Relaxed surfaces of HfZrO4 (I41/a)

Miller indices refer to the conventional cell with roughly a = 5.1 Å, c = 10.4 Å. A slab's termination, or an adsorbate's site, needn't be the most stable one. Unless it was free, the lattice is the bulk crystal's, which may come from another functional.

A (114) slab with F added as an adsorbate (1 F, 8 Hf, 32 O and 8 Zr atoms, net moment 1 μB), relaxed in r2SCAN with the first 30 atoms held:
49
Lattice="7.1783 0 0 3.5892 8.873 0 0 0 24.0423" pbc="T T F"
O 1.784 0.184 6.158
O 5.401 0.156 6.161
Zr 3.595 0.56 6.991
Hf 7.178 0.583 7.026
O 3.615 2.606 7.11
O 7.159 2.619 7.096
O 5.398 5.414 8.199
O 8.961 5.433 8.206
Zr 1.793 3.231 8.324
Hf 5.386 3.231 8.326
O 1.767 1.217 8.499
O 5.416 1.212 8.485
O 7.161 8.044 8.632
O 3.611 8.053 8.629
O 3.596 3.889 9.238
O 7.174 3.885 9.237
Zr 3.59 6.045 9.162
Hf 7.177 6.041 9.187
Hf 1.795 0.057 10.138
Zr 5.38 0.09 10.146
O 5.397 6.9 10.314
O 8.96 6.915 10.314
O 1.811 2.805 10.605
O 5.369 2.787 10.593
O 3.573 0.666 10.937
O 7.193 0.684 10.95
O 3.576 5.443 11.228
O 7.191 5.429 11.228
Hf 3.589 3.413 11.404
Zr 7.182 3.38 11.397
Hf 8.963 6.311 12.337
Zr 5.4 6.31 12.361
O 5.438 8.416 12.395
O 8.921 8.417 12.39
O 5.362 4.24 12.859
O 1.812 4.253 12.867
O 3.612 2.161 13.13
O 7.158 2.271 13.068
Hf 7.176 0.162 13.199
O 3.578 6.897 13.341
O 7.193 6.776 13.364
Zr 3.6 0.032 13.74
Hf 5.519 2.85 14.419
O 1.596 0.887 14.48
O 5.579 0.863 14.488
Zr 1.638 2.875 14.463
O 3.606 3.174 15.171
O 7.151 3.401 15.399
F 7.163 8.335 15.554

A (114) slab with F added as an adsorbate (1 F, 8 Hf, 32 O and 8 Zr atoms, net moment 1 μB), relaxed in r2SCAN with the first 30 atoms held:
49
Lattice="7.1783 0 0 3.5892 8.873 0 0 0 24.0423" pbc="T T F"
O 1.784 0.184 6.158
O 5.401 0.156 6.161
Zr 3.595 0.56 6.991
Hf 7.178 0.583 7.026
O 3.615 2.606 7.11
O 7.159 2.619 7.096
O 5.398 5.414 8.199
O 8.961 5.433 8.206
Zr 1.793 3.231 8.324
Hf 5.386 3.231 8.326
O 1.767 1.217 8.499
O 5.416 1.212 8.485
O 7.161 8.044 8.632
O 3.611 8.053 8.629
O 3.596 3.889 9.238
O 7.174 3.885 9.237
Zr 3.59 6.045 9.162
Hf 7.177 6.041 9.187
Hf 1.795 0.057 10.138
Zr 5.38 0.09 10.146
O 5.397 6.9 10.314
O 8.96 6.915 10.314
O 1.811 2.805 10.605
O 5.369 2.787 10.593
O 3.573 0.666 10.937
O 7.193 0.684 10.95
O 3.576 5.443 11.228
O 7.191 5.429 11.228
Hf 3.589 3.413 11.404
Zr 7.182 3.38 11.397
Hf 8.988 6.311 12.337
Zr 5.363 6.31 12.362
O 5.311 8.418 12.403
O 9.042 8.419 12.397
O 5.373 4.242 12.856
O 1.808 4.256 12.865
O 3.609 2.28 13.059
Zr 3.59 0.161 13.212
O 7.157 2.154 13.156
O 7.189 6.883 13.331
O 3.574 6.783 13.367
Hf 7.167 0.035 13.731
Hf 5.247 2.855 14.42
O 1.975 0.895 14.484
O 5.209 0.87 14.492
Zr 1.954 2.881 14.462
O 7.162 3.214 15.167
O 3.617 3.391 15.408
F 3.61 8.332 15.54

A (114) slab with F added as an adsorbate (1 F, 8 Hf, 32 O and 8 Zr atoms, net moment 1 μB), relaxed in r2SCAN with the first 30 atoms held:
49
Lattice="7.1783 0 0 3.5892 8.873 0 0 0 24.0423" pbc="T T F"
O 1.784 0.184 6.158
O 5.401 0.156 6.161
Zr 3.595 0.56 6.991
Hf 7.178 0.583 7.026
O 3.615 2.606 7.11
O 7.159 2.619 7.096
O 5.398 5.414 8.199
O 8.961 5.433 8.206
Zr 1.793 3.231 8.324
Hf 5.386 3.231 8.326
O 1.767 1.217 8.499
O 5.416 1.212 8.485
O 7.161 8.044 8.632
O 3.611 8.053 8.629
O 3.596 3.889 9.238
O 7.174 3.885 9.237
Zr 3.59 6.045 9.162
Hf 7.177 6.041 9.187
Hf 1.795 0.057 10.138
Zr 5.38 0.09 10.146
O 5.397 6.9 10.314
O 8.96 6.915 10.314
O 1.811 2.805 10.605
O 5.369 2.787 10.593
O 3.573 0.666 10.937
O 7.193 0.684 10.95
O 3.576 5.443 11.228
O 7.191 5.429 11.228
Hf 3.589 3.413 11.404
Zr 7.182 3.38 11.397
Hf 8.958 6.289 12.317
O 5.39 8.434 12.348
O 8.969 8.473 12.294
O 5.368 4.09 12.656
Zr 5.378 6.231 12.659
O 8.92 4.323 12.934
O 3.423 2.292 13.126
O 7.208 2.294 13.113
Zr 3.634 0.227 13.198
Hf 7.188 0.212 13.196
O 3.522 6.963 13.35
O 7.237 6.956 13.356
O 5.379 0.995 14.361
Hf 5.524 3.066 14.443
O 1.645 0.829 14.497
Zr 1.645 2.84 14.483
F 5.386 5.404 14.62
O 3.595 3.197 15.261
O 7.177 3.326 15.473

A (114) slab (8 Hf, 32 O and 8 Zr atoms), relaxed in r2SCAN with the first 30 atoms held:
48
Lattice="7.1783 0 0 3.5892 8.873 0 0 0 24.0423" pbc="T T F"
O 1.784 0.184 6.158
O 5.401 0.156 6.161
Zr 3.595 0.56 6.991
Hf 7.178 0.583 7.026
O 3.615 2.606 7.11
O 7.159 2.619 7.096
O 5.398 5.414 8.199
O 8.961 5.433 8.206
Zr 1.793 3.231 8.324
Hf 5.386 3.231 8.326
O 1.767 1.217 8.499
O 5.416 1.212 8.485
O 7.161 8.044 8.632
O 3.611 8.053 8.629
O 3.596 3.889 9.238
O 7.174 3.885 9.237
Zr 3.59 6.045 9.162
Hf 7.177 6.041 9.187
Hf 1.795 0.057 10.138
Zr 5.38 0.09 10.146
O 5.397 6.9 10.314
O 8.96 6.915 10.314
O 1.811 2.805 10.605
O 5.369 2.787 10.593
O 3.573 0.666 10.937
O 7.193 0.684 10.95
O 3.576 5.443 11.228
O 7.191 5.429 11.228
Hf 3.589 3.413 11.404
Zr 7.182 3.38 11.397
O 5.378 8.454 12.303
O 8.977 8.458 12.305
Zr 5.383 6.299 12.379
Hf 8.975 6.302 12.354
O 1.814 4.3 12.911
O 5.363 4.289 12.913
O 3.615 2.253 13.043
O 7.151 2.259 13.058
Zr 3.59 0.239 13.216
Hf 7.176 0.24 13.216
O 3.576 6.929 13.343
O 7.19 6.91 13.336
O 1.769 0.863 14.431
O 5.407 0.852 14.445
Zr 1.791 2.911 14.549
Hf 5.387 2.888 14.516
O 3.603 3.288 15.383
O 7.164 3.318 15.381

A (114) slab (8 Hf, 32 O and 8 Zr atoms), relaxed in HSE06+D4 with the first 30 atoms held:
48
Lattice="7.1783 0 0 3.5892 8.873 0 0 0 24.0423" pbc="T T F"
O 1.784 0.184 6.158
O 5.401 0.156 6.161
Zr 3.595 0.56 6.991
Hf 7.178 0.583 7.026
O 3.615 2.606 7.11
O 7.159 2.619 7.096
O 5.398 5.414 8.199
O 8.961 5.433 8.206
Zr 1.793 3.231 8.324
Hf 5.386 3.231 8.326
O 1.767 1.217 8.499
O 5.416 1.212 8.485
O 7.161 8.044 8.632
O 3.611 8.053 8.629
O 3.596 3.889 9.238
O 7.174 3.885 9.237
Zr 3.59 6.045 9.162
Hf 7.177 6.041 9.187
Hf 1.795 0.057 10.138
Zr 5.38 0.09 10.146
O 5.397 6.9 10.314
O 8.96 6.915 10.314
O 1.811 2.805 10.605
O 5.369 2.787 10.593
O 3.573 0.666 10.937
O 7.193 0.684 10.95
O 3.576 5.443 11.228
O 7.191 5.429 11.228
Hf 3.589 3.413 11.404
Zr 7.182 3.38 11.397
Hf 8.971 6.301 12.339
O 5.381 8.446 12.28
O 8.972 8.454 12.277
Zr 5.383 6.301 12.359
O 1.808 4.292 12.891
O 5.361 4.296 12.892
O 3.62 2.251 13.027
O 7.138 2.262 13.034
Zr 3.59 0.241 13.178
Hf 7.175 0.239 13.181
O 3.58 6.94 13.311
O 7.184 6.925 13.305
O 1.77 0.872 14.376
O 5.395 0.85 14.397
Zr 1.784 2.906 14.517
Hf 5.377 2.883 14.484
O 3.585 3.283 15.345
O 7.165 3.305 15.342

A (114) slab with F added as an adsorbate (1 F, 8 Hf, 32 O and 8 Zr atoms, net moment 1 μB), relaxed in HSE06+D4 with the first 30 atoms held:
49
Lattice="7.1783 0 0 3.5892 8.873 0 0 0 24.0423" pbc="T T F"
O 1.784 0.184 6.158
O 5.401 0.156 6.161
Zr 3.595 0.56 6.991
Hf 7.178 0.583 7.026
O 3.615 2.606 7.11
O 7.159 2.619 7.096
O 5.398 5.414 8.199
O 8.961 5.433 8.206
Zr 1.793 3.231 8.324
Hf 5.386 3.231 8.326
O 1.767 1.217 8.499
O 5.416 1.212 8.485
O 7.161 8.044 8.632
O 3.611 8.053 8.629
O 3.596 3.889 9.238
O 7.174 3.885 9.237
Zr 3.59 6.045 9.162
Hf 7.177 6.041 9.187
Hf 1.795 0.057 10.138
Zr 5.38 0.09 10.146
O 5.397 6.9 10.314
O 8.96 6.915 10.314
O 1.811 2.805 10.605
O 5.369 2.787 10.593
O 3.573 0.666 10.937
O 7.193 0.684 10.95
O 3.576 5.443 11.228
O 7.191 5.429 11.228
Hf 3.589 3.413 11.404
Zr 7.182 3.38 11.397
Zr 5.406 6.313 12.34
Hf 8.96 6.311 12.321
O 5.435 8.412 12.367
O 8.924 8.418 12.359
O 1.796 4.253 12.848
O 5.38 4.251 12.838
O 7.156 2.281 13.051
Hf 7.177 0.161 13.17
O 3.617 2.209 13.161
O 7.188 6.8 13.319
O 3.583 6.909 13.309
Zr 3.6 0.057 13.653
O 1.6 0.907 14.42
O 5.578 0.873 14.435
Zr 1.628 2.875 14.423
Hf 5.527 2.853 14.385
O 3.601 3.209 15.159
O 7.16 3.397 15.367
F 7.156 8.366 15.463

A (114) slab with F added as an adsorbate (1 F, 8 Hf, 32 O and 8 Zr atoms, net moment 1 μB), relaxed in HSE06+D4 with the first 30 atoms held:
49
Lattice="7.1783 0 0 3.5892 8.873 0 0 0 24.0423" pbc="T T F"
O 1.784 0.184 6.158
O 5.401 0.156 6.161
Zr 3.595 0.56 6.991
Hf 7.178 0.583 7.026
O 3.615 2.606 7.11
O 7.159 2.619 7.096
O 5.398 5.414 8.199
O 8.961 5.433 8.206
Zr 1.793 3.231 8.324
Hf 5.386 3.231 8.326
O 1.767 1.217 8.499
O 5.416 1.212 8.485
O 7.161 8.044 8.632
O 3.611 8.053 8.629
O 3.596 3.889 9.238
O 7.174 3.885 9.237
Zr 3.59 6.045 9.162
Hf 7.177 6.041 9.187
Hf 1.795 0.057 10.138
Zr 5.38 0.09 10.146
O 5.397 6.9 10.314
O 8.96 6.915 10.314
O 1.811 2.805 10.605
O 5.369 2.787 10.593
O 3.573 0.666 10.937
O 7.193 0.684 10.95
O 3.576 5.443 11.228
O 7.191 5.429 11.228
Hf 3.589 3.413 11.404
Zr 7.182 3.38 11.397
Zr 5.362 6.313 12.341
Hf 8.987 6.311 12.322
O 5.322 8.414 12.37
O 9.031 8.419 12.362
O 1.818 4.255 12.847
O 5.362 4.252 12.836
O 3.61 2.284 13.045
Zr 3.59 0.161 13.173
O 7.154 2.208 13.173
O 3.58 6.806 13.321
O 7.184 6.902 13.301
Hf 7.169 0.06 13.652
O 1.976 0.909 14.419
O 5.204 0.879 14.432
Zr 1.966 2.878 14.421
Hf 5.238 2.856 14.384
O 7.168 3.235 15.153
O 3.609 3.389 15.376
F 3.609 8.365 15.466
